Relaxed structures: CsTlClI

Films of CsTlClI with (110) faces were cut to different thicknesses. Each has the bulk's composition, and bare surfaces. Indices refer to the conventional cell of the ordered crystal (P4mm). The in-plane lattice was held at the bulk's, and all atoms relaxed.

CsTlClI (P4mm), relaxed in PBE (Quantum ESPRESSO):
{"group": "P4mm", "cell": {"a": 4.972, "c": 7.807}, "sites": [["Cl", "1a", 0, 0, 0.0514], ["Cs", "1b", 0.5, 0.5, 0.9909], ["I", "1b", 0.5, 0.5, 0.4895], ["Tl", "1a", 0, 0, 0.435]]}

The (110) surface of CsTlClI (P4mm), 3.5 Å film, relaxed in PBE (Quantum ESPRESSO):
4
Lattice="7.8071 0 0 0 7.0312 0 0 0 13" pbc="T T F"
Cs 0.084 0 6.5
I 4.024 0 6.5
Tl 4.48 3.516 6.5
Cl 7.286 3.516 6.5

The (110) surface of CsTlClI (P4mm), 7.0 Å film, relaxed in PBE (Quantum ESPRESSO):
8
Lattice="7.8071 0 0 0 7.0312 0 0 0 16.5203" pbc="T T F"
Cs 0.078 0 6.49
I 4.006 0 6.545
Tl 4.434 3.516 6.639
Cl 7.356 3.516 6.685
Cl 7.356 0 9.835
Tl 4.434 0 9.882
Cs 0.078 3.516 10.031
I 4.006 3.516 9.976

The (110) surface of CsTlClI (P4mm), 10.6 Å film, relaxed in PBE (Quantum ESPRESSO):
12
Lattice="7.8071 0 0 0 7.0312 0 0 0 20.0406" pbc="T T F"
I 3.979 0 6.502
Cs 0.052 0 6.56
Tl 4.418 3.516 6.593
Cl 7.316 3.516 6.642
Tl 4.441 0 10.02
Cl 7.462 0 10.02
Cs 0.14 3.516 10.02
I 4.046 3.516 10.02
Tl 4.418 3.516 13.447
Cl 7.316 3.516 13.399
Cs 0.052 0 13.481
I 3.979 0 13.538

The (110) surface of CsTlClI (P4mm), 14.1 Å film, relaxed in PBE (Quantum ESPRESSO):
16
Lattice="7.8071 0 0 0 7.0312 0 0 0 23.5608" pbc="T T F"
I 4.005 0 6.505
Cs 0.078 0 6.561
Tl 4.435 3.516 6.576
Cl 7.341 3.516 6.685
Tl 4.407 0 9.947
Cl 7.409 0 9.988
I 3.992 3.516 9.951
Cs 0.079 3.516 10.074
Cs 0.079 0 13.486
I 3.992 0 13.61
Tl 4.407 3.516 13.614
Cl 7.409 3.516 13.573
Cl 7.341 0 16.876
Tl 4.435 0 16.985
Cs 0.078 3.516 17
I 4.005 3.516 17.056
